Relaxed structures: V6IrNi

In V6IrNi, one Ir atom in 4 was replaced by Co, Ru or Au. All runs used one cell of 32 atoms, in which the atoms and the lattice relaxed.

V6IrNi (Pm-3), relaxed in PBEsol (our DFT code):
{"group": "Pm-3", "cell": {"a": 4.674}, "sites": [["Ir", "1b", 0.5, 0.5, 0.5], ["Ni", "1a", 0, 0, 0], ["V", "6g", 0, 0.2466, 0.5]]}

V6IrNi (Pm-3), relaxed in GAM (VASP):
{"group": "Pm-3", "cell": {"a": 4.729}, "sites": [["Ir", "1b", 0.5, 0.5, 0.5], ["Ni", "1a", 0, 0, 0], ["V", "6g", 0, 0.2479, 0.5]]}

V6IrNi (Pm-3), relaxed in r2SCAN+rVV10 (our DFT code):
{"group": "Pm-3", "cell": {"a": 4.689}, "sites": [["Ir", "1b", 0.5, 0.5, 0.5], ["Ni", "1a", 0, 0, 0], ["V", "6g", 0, 0.2466, 0.5]]}

V6IrNi (Pm-3), relaxed in HSE06 (our DFT code):
{"group": "Pm-3", "cell": {"a": 4.678}, "sites": [["Ir", "1b", 0.5, 0.5, 0.5], ["Ni", "1a", 0, 0, 0], ["V", "6g", 0, 0.2453, 0.5]]}

Co substituting for Ir in V6IrNi (Pm-3), 1 in 4, relaxed in r2SCAN (our DFT code):
{"group": "Im-3", "cell": {"a": 9.364}, "sites": [["Co", "2a", 0, 0, 0], ["Ir", "6b", 0, 0, 0.5], ["Ni", "8c", 0.25, 0.25, 0.25], ["V", "24g", 0, 0.2463, 0.1253], ["V", "24g", 0, 0.2498, 0.373]]}

Co substituting for Ir in V6IrNi (Pm-3), 1 in 4, relaxed in PBEsol (our DFT code):
{"group": "Im-3", "cell": {"a": 9.311}, "sites": [["Co", "2a", 0, 0, 0], ["Ir", "6b", 0, 0, 0.5], ["Ni", "8c", 0.25, 0.25, 0.25], ["V", "24g", 0, 0.2463, 0.1252], ["V", "24g", 0, 0.2498, 0.373]]}

Co substituting for Ir in V6IrNi (Pm-3), 1 in 4, relaxed in GAM (VASP):
{"group": "Im-3", "cell": {"a": 9.426}, "sites": [["Co", "2a", 0, 0, 0], ["Ir", "6b", 0, 0, 0.5], ["Ni", "8c", 0.25, 0.25, 0.25], ["V", "24g", 0, 0.2473, 0.1248], ["V", "24g", 0, 0.2499, 0.3735]]}

Co substituting for Ir in V6IrNi (Pm-3), 1 in 4, relaxed in r2SCAN+rVV10 (our DFT code):
{"group": "Im-3", "cell": {"a": 9.341}, "sites": [["Co", "2a", 0, 0, 0], ["Ir", "6b", 0, 0, 0.5], ["Ni", "8c", 0.25, 0.25, 0.25], ["V", "24g", 0, 0.2463, 0.1253], ["V", "24g", 0, 0.2498, 0.373]]}

Co substituting for Ir in V6IrNi (Pm-3), 1 in 4, relaxed in HSE06 (our DFT code):
{"group": "Im-3", "cell": {"a": 9.318}, "sites": [["Co", "2a", 0, 0, 0], ["Ir", "6b", 0, 0, 0.5], ["Ni", "8c", 0.25, 0.25, 0.25], ["V", "24g", 0, 0.2462, 0.1258], ["V", "24g", 0, 0.2496, 0.3725]]}

Ru substituting for Ir in V6IrNi (Pm-3), 1 in 4, relaxed in r2SCAN (our DFT code):
{"group": "Im-3", "cell": {"a": 9.398}, "sites": [["Ir", "6b", 0, 0, 0.5], ["Ni", "8c", 0.25, 0.25, 0.25], ["Ru", "2a", 0, 0, 0], ["V", "24g", 0, 0.2493, 0.1265], ["V", "24g", 0, 0.2502, 0.3734]]}

Ru substituting for Ir in V6IrNi (Pm-3), 1 in 4, relaxed in PBEsol (our DFT code):
{"group": "Im-3", "cell": {"a": 9.344}, "sites": [["Ir", "6b", 0, 0, 0.5], ["Ni", "8c", 0.25, 0.25, 0.25], ["Ru", "2a", 0, 0, 0], ["V", "24g", 0, 0.2493, 0.1264], ["V", "24g", 0, 0.2502, 0.3734]]}

Ru substituting for Ir in V6IrNi (Pm-3), 1 in 4, relaxed in GAM (VASP):
{"group": "Im-3", "cell": {"a": 9.456}, "sites": [["Ir", "6b", 0, 0, 0.5], ["Ni", "8c", 0.25, 0.25, 0.25], ["Ru", "2a", 0, 0, 0], ["V", "24g", 0, 0.2496, 0.1259], ["V", "24g", 0, 0.2502, 0.374]]}

Ru substituting for Ir in V6IrNi (Pm-3), 1 in 4, relaxed in r2SCAN+rVV10 (our DFT code):
{"group": "Im-3", "cell": {"a": 9.374}, "sites": [["Ir", "6b", 0, 0, 0.5], ["Ni", "8c", 0.25, 0.25, 0.25], ["Ru", "2a", 0, 0, 0], ["V", "24g", 0, 0.2493, 0.1265], ["V", "24g", 0, 0.2502, 0.3734]]}

Ru substituting for Ir in V6IrNi (Pm-3), 1 in 4, relaxed in HSE06 (our DFT code):
{"group": "Im-3", "cell": {"a": 9.351}, "sites": [["Ir", "6b", 0, 0, 0.5], ["Ni", "8c", 0.25, 0.25, 0.25], ["Ru", "2a", 0, 0, 0], ["V", "24g", 0, 0.2492, 0.1271], ["V", "24g", 0, 0.2502, 0.3728]]}

Au substituting for Ir in V6IrNi (Pm-3), 1 in 4, relaxed in r2SCAN (our DFT code):
{"group": "Im-3", "cell": {"a": 9.424}, "sites": [["Au", "2a", 0, 0, 0], ["Ir", "6b", 0, 0, 0.5], ["Ni", "8c", 0.25, 0.25, 0.25], ["V", "24g", 0, 0.25, 0.3729], ["V", "24g", 0, 0.2543, 0.1274]]}

Au substituting for Ir in V6IrNi (Pm-3), 1 in 4, relaxed in PBEsol (our DFT code):
{"group": "Im-3", "cell": {"a": 9.369}, "sites": [["Au", "2a", 0, 0, 0], ["Ir", "6b", 0, 0, 0.5], ["Ni", "8c", 0.25, 0.25, 0.25], ["V", "24g", 0, 0.25, 0.3729], ["V", "24g", 0, 0.2542, 0.1276]]}

Au substituting for Ir in V6IrNi (Pm-3), 1 in 4, relaxed in GAM (VASP):
{"group": "Im-3", "cell": {"a": 9.487}, "sites": [["Au", "2a", 0, 0, 0], ["Ir", "6b", 0, 0, 0.5], ["Ni", "8c", 0.25, 0.25, 0.25], ["V", "24g", 0, 0.25, 0.3738], ["V", "24g", 0, 0.2548, 0.1268]]}

Au substituting for Ir in V6IrNi (Pm-3), 1 in 4, relaxed in r2SCAN+rVV10 (our DFT code):
{"group": "Im-3", "cell": {"a": 9.4}, "sites": [["Au", "2a", 0, 0, 0], ["Ir", "6b", 0, 0, 0.5], ["Ni", "8c", 0.25, 0.25, 0.25], ["V", "24g", 0, 0.25, 0.3729], ["V", "24g", 0, 0.2541, 0.1274]]}

Au substituting for Ir in V6IrNi (Pm-3), 1 in 4, relaxed in HSE06 (our DFT code):
{"group": "Im-3", "cell": {"a": 9.381}, "sites": [["Au", "2a", 0, 0, 0], ["Ir", "6b", 0, 0, 0.5], ["Ni", "8c", 0.25, 0.25, 0.25], ["V", "24g", 0, 0.2499, 0.372], ["V", "24g", 0, 0.2546, 0.1277]]}
